Relaxed surfaces of NbMnSi (P-62m)

Miller indices refer to the conventional cell with roughly a = 6.4 Å, c = 3.6 Å. A slab's termination, or an adsorbate's site, needn't be the most stable one. Unless it was free, the lattice is the bulk crystal's, which may come from another functional.

A (11-21) slab (24 Mn, 24 Nb and 24 Si atoms), relaxed in RPBE with the first 36 atoms held:
72
Lattice="9.6133 0 0 0 11.1894 0 0 0 23.1812" pbc="T T F"
Si 5.264 1.871 9.784
Si 0.457 3.724 9.784
Si 0.457 7.465 9.784
Si 5.264 9.319 9.784
Nb 7.86 2.295 9.995
Nb 3.054 3.3 9.995
Nb 3.054 7.89 9.995
Nb 7.86 8.894 9.995
Mn 1.004 1.375 10.381
Mn 5.81 4.22 10.381
Mn 5.81 6.969 10.381
Mn 1.004 9.815 10.381
Nb 3.578 0 10.568
Nb 8.385 5.595 10.568
Mn 6.38 0 11.003
Si 8.777 0 10.996
Mn 1.573 5.595 11.003
Si 3.97 5.595 10.996
Si 2.649 1.871 12.178
Si 7.456 3.724 12.178
Si 7.456 7.465 12.178
Si 2.649 9.319 12.178
Nb 5.245 2.295 12.389
Nb 0.439 3.3 12.389
Nb 0.439 7.89 12.389
Nb 5.245 8.894 12.389
Mn 8.002 1.375 12.775
Mn 3.196 4.22 12.775
Mn 3.196 6.969 12.775
Mn 8.002 9.815 12.775
Nb 0.964 0 12.962
Nb 5.77 5.595 12.962
Mn 3.765 0 13.397
Si 6.162 0 13.39
Si 1.355 5.595 13.39
Mn 8.572 5.595 13.397
Si 7.906 1.866 7.307
Si 3.099 3.729 7.307
Si 3.099 7.461 7.307
Si 7.906 9.323 7.307
Nb 0.875 2.373 7.736
Nb 5.682 3.222 7.736
Nb 5.682 7.967 7.736
Nb 0.875 8.817 7.736
Mn 3.64 1.386 7.987
Mn 8.446 4.209 7.987
Mn 8.446 6.981 7.987
Mn 3.64 9.803 7.987
Nb 6.216 0 8.23
Nb 1.409 5.595 8.23
Si 1.727 0 8.47
Si 6.534 5.595 8.47
Mn 8.939 0 8.562
Mn 4.132 5.595 8.562
Si 0.077 1.915 14.736
Nb 2.695 2.237 14.702
Nb 7.502 3.357 14.702
Si 4.884 3.679 14.736
Si 4.884 7.51 14.736
Nb 7.502 7.832 14.702
Nb 2.695 8.952 14.702
Si 0.077 9.274 14.736
Nb 8.026 0 15.116
Nb 3.219 5.595 15.116
Mn 5.501 1.376 15.221
Mn 0.695 4.218 15.221
Mn 0.695 6.971 15.221
Mn 5.501 9.813 15.221
Mn 1.259 0 15.706
Mn 6.066 5.595 15.706
Si 3.628 0 15.92
Si 8.434 5.595 15.92

A (11-21) slab (24 Mn, 24 Nb and 24 Si atoms), relaxed in RPBE with the first 44 atoms held:
72
Lattice="9.6133 0 0 0 11.1894 0 0 0 23.1812" pbc="T T F"
Si 7.906 1.866 6.057
Si 3.099 3.729 6.057
Si 3.099 7.461 6.057
Si 7.906 9.323 6.057
Nb 0.875 2.373 6.486
Nb 5.682 3.222 6.486
Nb 5.682 7.967 6.486
Nb 0.875 8.817 6.486
Mn 3.64 1.386 6.737
Mn 8.446 4.209 6.737
Mn 8.446 6.981 6.737
Mn 3.64 9.803 6.737
Nb 6.216 0 6.98
Nb 1.409 5.595 6.98
Si 1.727 0 7.22
Si 6.534 5.595 7.22
Mn 8.939 0 7.312
Mn 4.132 5.595 7.312
Si 5.264 1.871 8.534
Si 0.457 3.724 8.534
Si 0.457 7.465 8.534
Si 5.264 9.319 8.534
Nb 7.86 2.295 8.745
Nb 3.054 3.3 8.745
Nb 3.054 7.89 8.745
Nb 7.86 8.894 8.745
Mn 1.004 1.375 9.131
Mn 5.81 4.22 9.131
Mn 5.81 6.969 9.131
Mn 1.004 9.815 9.131
Nb 3.578 0 9.318
Nb 8.385 5.595 9.318
Si 8.777 0 9.746
Si 3.97 5.595 9.746
Mn 6.38 0 9.753
Mn 1.573 5.595 9.753
Si 2.649 1.871 10.928
Si 7.456 3.724 10.928
Si 7.456 7.465 10.928
Si 2.649 9.319 10.928
Nb 5.245 2.295 11.139
Nb 0.439 3.3 11.139
Nb 0.439 7.89 11.139
Nb 5.245 8.894 11.139
Mn 8.008 1.371 11.601
Mn 3.201 4.224 11.601
Mn 3.201 6.965 11.601
Mn 8.008 9.819 11.601
Nb 0.95 0 11.726
Nb 5.757 5.595 11.726
Si 6.086 0 12.05
Si 1.28 5.595 12.05
Mn 3.699 0 12.239
Mn 8.505 5.595 12.239
Si 0.1 1.922 13.52
Nb 2.719 2.223 13.465
Nb 7.525 3.372 13.465
Si 4.907 3.673 13.52
Si 4.907 7.517 13.52
Nb 7.525 7.818 13.465
Nb 2.719 8.966 13.465
Si 0.1 9.268 13.52
Nb 8 0 13.815
Nb 3.193 5.595 13.815
Mn 5.515 1.356 13.928
Mn 0.708 4.239 13.928
Mn 0.708 6.95 13.928
Mn 5.515 9.834 13.928
Mn 1.297 0 14.46
Mn 6.104 5.595 14.46
Si 3.664 0 14.738
Si 8.471 5.595 14.738

A (11-21) slab with O added as an adsorbate (24 Mn, 24 Nb, 1 O and 24 Si atoms, net moment 0.2 μB), relaxed in RPBE with the first 40 atoms held:
73
Lattice="9.6133 0 0 0 11.1894 0 0 0 23.1812" pbc="T T F"
Si 3.628 0 6.012
Si 8.434 5.595 6.012
Mn 1.259 0 6.225
Mn 6.066 5.595 6.225
Mn 5.501 1.376 6.71
Mn 0.695 4.218 6.71
Mn 0.695 6.971 6.71
Mn 5.501 9.813 6.71
Nb 8.026 0 6.815
Nb 3.219 5.595 6.815
Si 0.077 1.915 7.195
Nb 2.695 2.237 7.23
Nb 7.502 3.357 7.23
Si 4.884 3.679 7.195
Si 4.884 7.51 7.195
Nb 7.502 7.832 7.23
Nb 2.695 8.952 7.23
Si 0.077 9.274 7.195
Mn 3.765 0 8.534
Si 6.162 0 8.541
Si 1.355 5.595 8.541
Mn 8.572 5.595 8.534
Nb 0.964 0 8.969
Nb 5.77 5.595 8.969
Mn 8.002 1.375 9.156
Mn 3.196 4.22 9.156
Mn 3.196 6.969 9.156
Mn 8.002 9.815 9.156
Nb 5.245 2.295 9.542
Nb 0.439 3.3 9.542
Nb 0.439 7.89 9.542
Nb 5.245 8.894 9.542
Si 2.649 1.871 9.753
Si 7.456 3.724 9.753
Si 7.456 7.465 9.753
Si 2.649 9.319 9.753
Mn 6.38 0 10.928
Si 8.777 0 10.935
Mn 1.573 5.595 10.928
Si 3.97 5.595 10.935
Nb 3.53 0 11.378
Nb 8.327 5.595 11.373
Mn 1.021 1.362 11.603
Mn 5.817 4.238 11.585
Mn 5.817 6.951 11.585
Mn 1.021 9.827 11.603
Nb 7.874 2.298 11.918
Nb 3.062 3.308 11.918
Nb 3.062 7.882 11.918
Nb 7.874 8.892 11.918
Si 5.269 1.858 12.066
Si 0.448 3.756 12.095
Si 0.448 7.434 12.095
Si 5.269 9.332 12.066
Mn 8.97 0 13.386
Mn 4.178 5.595 13.394
Si 1.763 0 13.514
Si 6.559 5.595 13.481
Nb 6.216 0 13.656
Nb 1.386 5.595 13.754
Mn 3.674 1.385 13.904
Mn 3.674 9.804 13.904
Mn 8.505 4.226 14.029
Mn 8.505 6.964 14.029
Nb 0.886 2.345 14.147
Nb 5.689 3.209 14.146
Nb 5.689 7.98 14.146
Nb 0.886 8.845 14.147
Si 7.909 1.874 14.585
Si 3.111 3.711 14.585
Si 3.111 7.478 14.585
Si 7.909 9.315 14.585
O 9.409 5.595 15.006

A (11-21) slab with CO added as an adsorbate (1 C, 24 Mn, 24 Nb, 1 O and 24 Si atoms, net moment 1.2 μB), relaxed in RPBE with the first 40 atoms held:
74
Lattice="9.6133 0 0 0 11.1894 0 0 0 23.1812" pbc="T T F"
Si 3.628 0 6.012
Si 8.434 5.595 6.012
Mn 1.259 0 6.225
Mn 6.066 5.595 6.225
Mn 5.501 1.376 6.71
Mn 0.695 4.218 6.71
Mn 0.695 6.971 6.71
Mn 5.501 9.813 6.71
Nb 8.026 0 6.815
Nb 3.219 5.595 6.815
Si 0.077 1.915 7.195
Nb 2.695 2.237 7.23
Nb 7.502 3.357 7.23
Si 4.884 3.679 7.195
Si 4.884 7.51 7.195
Nb 7.502 7.832 7.23
Nb 2.695 8.952 7.23
Si 0.077 9.274 7.195
Mn 3.765 0 8.534
Si 6.162 0 8.541
Si 1.355 5.595 8.541
Mn 8.572 5.595 8.534
Nb 0.964 0 8.969
Nb 5.77 5.595 8.969
Mn 8.002 1.375 9.156
Mn 3.196 4.22 9.156
Mn 3.196 6.969 9.156
Mn 8.002 9.815 9.156
Nb 5.245 2.295 9.542
Nb 0.439 3.3 9.542
Nb 0.439 7.89 9.542
Nb 5.245 8.894 9.542
Si 2.649 1.871 9.753
Si 7.456 3.724 9.753
Si 7.456 7.465 9.753
Si 2.649 9.319 9.753
Mn 6.38 0 10.928
Si 8.777 0 10.935
Mn 1.573 5.595 10.928
Si 3.97 5.595 10.935
Nb 3.504 0 11.398
Nb 8.311 5.597 11.386
Mn 1.018 1.367 11.634
Mn 5.821 4.234 11.604
Mn 5.834 6.948 11.61
Mn 1.026 9.836 11.624
Nb 7.857 2.275 11.894
Nb 3.048 3.312 11.923
Nb 3.059 7.881 11.922
Nb 7.863 8.903 11.919
Si 5.253 1.851 12.066
Si 0.425 3.753 12.065
Si 0.445 7.448 12.073
Si 5.257 9.336 12.068
Mn 8.936 0.006 13.389
Mn 4.151 5.596 13.378
Si 6.545 5.574 13.541
Si 1.709 0.007 13.568
Nb 6.185 0 13.673
Nb 1.395 5.595 13.67
Mn 3.62 1.401 13.878
Mn 8.475 4.212 13.915
Mn 8.452 6.948 13.933
Mn 3.625 9.797 13.892
Nb 5.664 7.979 14.148
Nb 0.834 2.445 14.172
Nb 5.663 3.196 14.153
Nb 0.86 8.786 14.164
Si 7.874 1.884 14.542
Si 3.097 3.731 14.594
Si 3.093 7.458 14.595
Si 7.895 9.309 14.591
C 9.027 4.786 15.541
O 9.283 5.084 16.659

A (11-21) slab (24 Mn, 24 Nb and 24 Si atoms), relaxed in RPBE with the first 40 atoms held:
72
Lattice="9.6133 0 0 0 11.1894 0 0 0 23.1812" pbc="T T F"
Si 3.628 0 6.012
Si 8.434 5.595 6.012
Mn 1.259 0 6.225
Mn 6.066 5.595 6.225
Mn 5.501 1.376 6.71
Mn 0.695 4.218 6.71
Mn 0.695 6.971 6.71
Mn 5.501 9.813 6.71
Nb 8.026 0 6.815
Nb 3.219 5.595 6.815
Si 0.077 1.915 7.195
Nb 2.695 2.237 7.23
Nb 7.502 3.357 7.23
Si 4.884 3.679 7.195
Si 4.884 7.51 7.195
Nb 7.502 7.832 7.23
Nb 2.695 8.952 7.23
Si 0.077 9.274 7.195
Mn 3.765 0 8.534
Si 6.162 0 8.541
Si 1.355 5.595 8.541
Mn 8.572 5.595 8.534
Nb 0.964 0 8.969
Nb 5.77 5.595 8.969
Mn 8.002 1.375 9.156
Mn 3.196 4.22 9.156
Mn 3.196 6.969 9.156
Mn 8.002 9.815 9.156
Nb 5.245 2.295 9.542
Nb 0.439 3.3 9.542
Nb 0.439 7.89 9.542
Nb 5.245 8.894 9.542
Si 2.649 1.871 9.753
Si 7.456 3.724 9.753
Si 7.456 7.465 9.753
Si 2.649 9.319 9.753
Mn 6.38 0 10.928
Si 8.777 0 10.935
Mn 1.573 5.595 10.928
Si 3.97 5.595 10.935
Nb 3.506 0 11.393
Nb 8.313 5.595 11.392
Mn 1.018 1.358 11.611
Mn 5.825 4.237 11.61
Mn 5.826 6.953 11.612
Mn 1.019 9.831 11.611
Nb 7.864 2.287 11.924
Nb 3.056 3.308 11.924
Nb 3.056 7.881 11.923
Nb 7.862 8.903 11.922
Si 5.255 1.852 12.068
Si 0.448 3.744 12.069
Si 0.447 7.446 12.068
Si 5.254 9.338 12.068
Mn 8.922 0 13.376
Mn 4.116 5.595 13.375
Si 6.506 5.594 13.547
Si 1.699 0.001 13.55
Nb 6.185 0 13.674
Nb 1.379 5.595 13.673
Mn 3.618 1.394 13.888
Mn 8.424 4.202 13.889
Mn 8.423 6.991 13.888
Mn 3.617 9.796 13.889
Nb 0.841 2.408 14.163
Nb 5.647 3.187 14.162
Nb 5.647 8.001 14.16
Nb 0.841 8.782 14.161
Si 7.881 1.865 14.604
Si 3.076 3.729 14.604
Si 3.075 7.46 14.604
Si 7.881 9.324 14.603

A (11-21) slab (24 Mn, 24 Nb and 24 Si atoms), relaxed in RPBE with the first 36 atoms held:
72
Lattice="9.6133 0 0 0 11.1894 0 0 0 23.1812" pbc="T T F"
Si 3.628 0 6.012
Si 8.434 5.595 6.012
Mn 1.259 0 6.225
Mn 6.066 5.595 6.225
Mn 5.501 1.376 6.71
Mn 0.695 4.218 6.71
Mn 0.695 6.971 6.71
Mn 5.501 9.813 6.71
Nb 8.026 0 6.815
Nb 3.219 5.595 6.815
Si 0.077 1.915 7.195
Nb 2.695 2.237 7.23
Nb 7.502 3.357 7.23
Si 4.884 3.679 7.195
Si 4.884 7.51 7.195
Nb 7.502 7.832 7.23
Nb 2.695 8.952 7.23
Si 0.077 9.274 7.195
Mn 3.765 0 8.534
Si 6.162 0 8.541
Si 1.355 5.595 8.541
Mn 8.572 5.595 8.534
Nb 0.964 0 8.969
Nb 5.77 5.595 8.969
Mn 8.002 1.375 9.156
Mn 3.196 4.22 9.156
Mn 3.196 6.969 9.156
Mn 8.002 9.815 9.156
Nb 5.245 2.295 9.542
Nb 0.439 3.3 9.542
Nb 0.439 7.89 9.542
Nb 5.245 8.894 9.542
Si 2.649 1.871 9.753
Si 7.456 3.724 9.753
Si 7.456 7.465 9.753
Si 2.649 9.319 9.753
Mn 6.415 0 10.941
Mn 1.608 5.595 10.941
Si 8.807 0 10.954
Si 4.001 5.595 10.954
Nb 3.517 0 11.393
Nb 8.324 5.595 11.393
Mn 1.039 1.361 11.623
Mn 5.845 4.234 11.623
Mn 5.845 6.956 11.623
Mn 1.039 9.828 11.623
Nb 7.878 2.287 11.926
Nb 3.072 3.307 11.926
Nb 3.072 7.882 11.926
Nb 7.878 8.902 11.926
Si 5.27 1.849 12.067
Si 0.463 3.746 12.067
Si 0.463 7.443 12.067
Si 5.27 9.341 12.067
Mn 8.939 0 13.388
Mn 4.132 5.595 13.388
Si 1.715 0 13.561
Si 6.522 5.595 13.561
Nb 6.201 0 13.677
Nb 1.394 5.595 13.677
Mn 3.631 1.396 13.887
Mn 8.438 4.199 13.887
Mn 8.438 6.99 13.887
Mn 3.631 9.794 13.887
Nb 0.853 2.409 14.163
Nb 5.66 3.185 14.163
Nb 5.66 8.004 14.163
Nb 0.853 8.78 14.163
Si 7.895 1.866 14.608
Si 3.088 3.728 14.608
Si 3.088 7.461 14.608
Si 7.895 9.323 14.608

A (11-21) slab with H added as an adsorbate (1 H, 24 Mn, 24 Nb and 24 Si atoms, net moment 2.5 μB), relaxed in RPBE with the first 36 atoms held:
73
Lattice="9.6133 0 0 0 11.1894 0 0 0 23.1812" pbc="T T F"
Si 7.906 1.866 6.057
Si 3.099 3.729 6.057
Si 3.099 7.461 6.057
Si 7.906 9.323 6.057
Nb 0.875 2.373 6.486
Nb 5.682 3.222 6.486
Nb 5.682 7.967 6.486
Nb 0.875 8.817 6.486
Mn 3.64 1.386 6.737
Mn 8.446 4.209 6.737
Mn 8.446 6.981 6.737
Mn 3.64 9.803 6.737
Nb 6.216 0 6.98
Nb 1.409 5.595 6.98
Si 1.727 0 7.22
Si 6.534 5.595 7.22
Mn 8.939 0 7.312
Mn 4.132 5.595 7.312
Si 5.264 1.871 8.534
Si 0.457 3.724 8.534
Si 0.457 7.465 8.534
Si 5.264 9.319 8.534
Nb 7.86 2.295 8.745
Nb 3.054 3.3 8.745
Nb 3.054 7.89 8.745
Nb 7.86 8.894 8.745
Mn 1.004 1.375 9.131
Mn 5.81 4.22 9.131
Mn 5.81 6.969 9.131
Mn 1.004 9.815 9.131
Nb 3.578 0 9.318
Nb 8.385 5.595 9.318
Si 8.777 0 9.746
Si 3.97 5.595 9.746
Mn 6.38 0 9.753
Mn 1.573 5.595 9.753
Si 2.644 1.858 10.915
Si 7.451 3.738 10.901
Si 7.454 7.453 10.906
Si 2.642 9.327 10.905
Nb 5.22 2.356 11.138
Nb 0.422 3.242 11.129
Nb 0.425 7.952 11.132
Nb 5.221 8.826 11.139
Mn 7.957 1.366 11.622
Mn 3.181 4.219 11.59
Mn 3.171 6.971 11.598
Mn 7.963 9.827 11.621
Nb 0.925 0.007 11.716
Nb 5.741 5.6 11.732
Si 1.259 5.592 12.038
Si 6 11.185 12.003
Mn 8.491 5.592 12.238
Mn 3.629 11.169 12.25
Nb 7.499 3.379 13.443
Nb 7.489 7.829 13.449
Si 0.07 1.927 13.513
Nb 2.69 2.281 13.462
Si 4.899 3.688 13.509
Si 4.871 7.498 13.534
Nb 2.7 8.963 13.455
Si 0.079 9.276 13.53
Nb 7.945 11.187 13.788
Mn 5.503 1.358 13.872
Mn 0.638 4.251 13.916
Nb 3.145 5.563 13.851
Mn 0.661 6.953 13.896
Mn 5.489 9.834 13.882
Mn 1.319 0.011 14.411
Mn 6.075 5.597 14.464
Si 3.685 0.028 14.726
H 2.192 3.947 14.694
Si 8.433 5.606 14.73

A (11-21) slab (24 Mn, 24 Nb and 24 Si atoms), relaxed in RPBE with the first 36 atoms held:
72
Lattice="9.6133 0 0 0 11.1894 0 0 0 23.1812" pbc="T T F"
Si 7.906 1.866 6.057
Si 3.099 3.729 6.057
Si 3.099 7.461 6.057
Si 7.906 9.323 6.057
Nb 0.875 2.373 6.486
Nb 5.682 3.222 6.486
Nb 5.682 7.967 6.486
Nb 0.875 8.817 6.486
Mn 3.64 1.386 6.737
Mn 8.446 4.209 6.737
Mn 8.446 6.981 6.737
Mn 3.64 9.803 6.737
Nb 6.216 0 6.98
Nb 1.409 5.595 6.98
Si 1.727 0 7.22
Si 6.534 5.595 7.22
Mn 8.939 0 7.312
Mn 4.132 5.595 7.312
Si 5.264 1.871 8.534
Si 0.457 3.724 8.534
Si 0.457 7.465 8.534
Si 5.264 9.319 8.534
Nb 7.86 2.295 8.745
Nb 3.054 3.3 8.745
Nb 3.054 7.89 8.745
Nb 7.86 8.894 8.745
Mn 1.004 1.375 9.131
Mn 5.81 4.22 9.131
Mn 5.81 6.969 9.131
Mn 1.004 9.815 9.131
Nb 3.578 0 9.318
Nb 8.385 5.595 9.318
Si 8.777 0 9.746
Si 3.97 5.595 9.746
Mn 6.38 0 9.753
Mn 1.573 5.595 9.753
Si 2.653 1.856 10.902
Si 7.458 3.738 10.902
Si 7.459 7.451 10.902
Si 2.653 9.333 10.901
Nb 5.238 2.358 11.133
Nb 0.432 3.236 11.132
Nb 0.432 7.954 11.131
Nb 5.238 8.831 11.133
Mn 7.982 1.371 11.608
Mn 3.176 4.224 11.604
Mn 3.177 6.965 11.604
Mn 7.983 9.818 11.607
Nb 0.942 0 11.726
Nb 5.748 5.595 11.725
Si 6.047 -0.001 12.023
Si 1.243 5.595 12.024
Mn 3.676 0 12.227
Mn 8.483 5.595 12.231
Nb 2.703 2.219 13.448
Nb 7.508 3.377 13.447
Nb 7.506 7.813 13.448
Nb 2.703 8.97 13.447
Si 0.082 1.916 13.524
Si 4.885 3.681 13.527
Si 4.885 7.507 13.524
Si 0.08 9.274 13.524
Nb 7.966 0.001 13.802
Nb 3.157 5.594 13.807
Mn 5.5 1.359 13.897
Mn 0.695 4.238 13.905
Mn 0.694 6.953 13.905
Mn 5.499 9.829 13.898
Mn 6.096 5.595 14.459
Mn 1.291 11.188 14.458
Si 3.661 0 14.725
Si 8.466 5.595 14.731
